Relaxed surfaces of CdSb2 (Pna21)

Miller indices refer to the conventional cell with roughly a = 11.1 Å, b = 6.2 Å, c = 6.2 Å. A slab's termination, or an adsorbate's site, needn't be the most stable one. Unless it was free, the lattice is the bulk crystal's, which may come from another functional.

A (100) slab (4 Cd and 8 Sb atoms), relaxed in r2SCAN:
12
Lattice="6.2262 0 0 0 6.1959 0 0 0 23.2846" pbc="T T F"
Sb 5.868 5.267 7.033
Cd 3.987 3.318 7.715
Sb 1.474 4.071 8.783
Sb 4.588 0.842 8.884
Sb 0.401 1.993 10.421
Cd 2.356 6.129 10.508
Cd 5.469 3.031 12.777
Sb 3.514 5.091 12.863
Sb 1.475 3.94 14.4
Sb 4.588 0.973 14.501
Cd 0.874 0.221 15.57
Sb 2.755 2.169 16.252

A (110) slab (8 Cd and 16 Sb atoms), relaxed in r2SCAN:
24
Lattice="6.1959 0 0 0 12.8129 0 0 0 24.8097" pbc="T T F"
Sb 3.943 9.065 8.037
Sb 1.369 2.355 8.137
Sb 5.13 0.832 8.313
Cd 0.063 4.738 8.338
Cd 5.899 10.991 8.849
Sb 4.964 6.871 9.447
Sb 2.074 9.914 10.051
Sb 2.148 2.911 10.807
Sb 4.286 1.02 10.982
Cd 3 5.576 11.057
Sb 0.972 7.566 11.123
Cd 3.217 11.438 12.171
Cd 0.119 2.086 12.638
Sb 4.07 5.958 13.687
Cd 6.098 7.948 13.752
Sb 1.188 12.504 13.828
Sb 5.245 10.612 14.002
Sb 5.172 3.61 14.758
Sb 1.866 6.653 15.362
Cd 2.801 2.533 15.961
Cd 3.161 8.786 16.472
Sb 2.032 12.692 16.497
Sb 4.467 11.169 16.673
Sb 0.845 4.458 16.773

A (010) slab (8 Cd and 16 Sb atoms), relaxed in r2SCAN with the first 10 atoms held:
24
Lattice="6.1959 0 0 0 11.1985 0 0 0 28.627" pbc="T T F"
Cd 3.108 9.546 12.098
Sb 5.153 4.013 12.278
Sb 2.055 7.185 13.236
Cd 0.01 1.653 13.416
Sb 4.1 11.16 14.266
Sb 4.1 5.56 14.361
Cd 0.01 7.252 15.211
Sb 2.055 1.586 15.391
Sb 5.153 9.613 16.349
Cd 3.108 3.947 16.529
Sb 3.686 10.773 7.997
Cd 5.921 1.09 8.162
Sb 2.12 1.555 9.372
Sb 5.1 9.385 10.03
Cd 2.726 3.964 10.86
Sb 0.757 5.912 11.059
Sb 0.866 11.12 11.305
Sb 0.866 5.521 17.322
Sb 0.757 0.313 17.568
Cd 2.726 9.563 17.767
Sb 5.1 3.786 18.597
Sb 2.12 7.154 19.255
Cd 5.921 6.69 20.465
Sb 3.686 5.174 20.63

A (301) slab (16 Cd and 32 Sb atoms), relaxed in r2SCAN with the first 19 atoms held:
48
Lattice="6.2262 0 0 0 21.7005 0 0 0 27.8012" pbc="T T F"
Sb 3.593 4.76 11.5
Cd 0.659 20.385 11.62
Cd 3.772 16.547 11.986
Sb 1.51 3.06 12.281
Sb 4.623 13.87 12.348
Sb 2.634 0.47 12.618
Sb 5.747 18.264 13.098
Cd 2.454 12.188 13.219
Cd 5.567 8.351 13.585
Sb 4.717 5.674 13.946
Sb 1.604 16.564 13.88
Sb 0.479 13.974 14.216
Sb 3.593 10.068 14.697
Cd 0.659 3.992 14.817
Cd 3.772 0.154 15.183
Sb 1.51 8.367 15.479
Sb 4.623 19.177 15.545
Sb 2.634 5.777 15.815
Sb 5.747 1.871 16.296
Sb 4.251 16.504 7.19
Cd 5.139 19.082 7.781
Sb 3.345 21.262 8.128
Sb 5.035 8.29 8.762
Cd 0.124 15.618 8.773
Sb 1.463 19.427 9.079
Cd 4.008 10.799 9.331
Sb 2.58 16.82 9.446
Sb 5.758 12.974 9.878
Cd 2.951 7.375 10.369
Sb 4.588 0.119 10.628
Sb 1.57 11.238 10.715
Cd 5.387 2.742 10.811
Sb 0.491 8.618 11.023
Cd 2.26 17.733 16.415
Cd 5.361 13.646 16.69
Sb 1.536 0.045 16.982
Sb 4.729 10.938 17.174
Sb 3.278 15.3 17.512
Sb 0.255 19.288 17.639
Cd 0.844 9.495 18.018
Cd 3.973 5.44 18.295
Sb 1.485 13.638 18.567
Sb 4.68 2.755 18.799
Sb 6.103 7.058 19.098
Cd 2.172 1.551 19.229
Sb 2.765 11.174 19.151
Sb 1.658 5.442 20.241
Sb 0.379 2.959 20.817
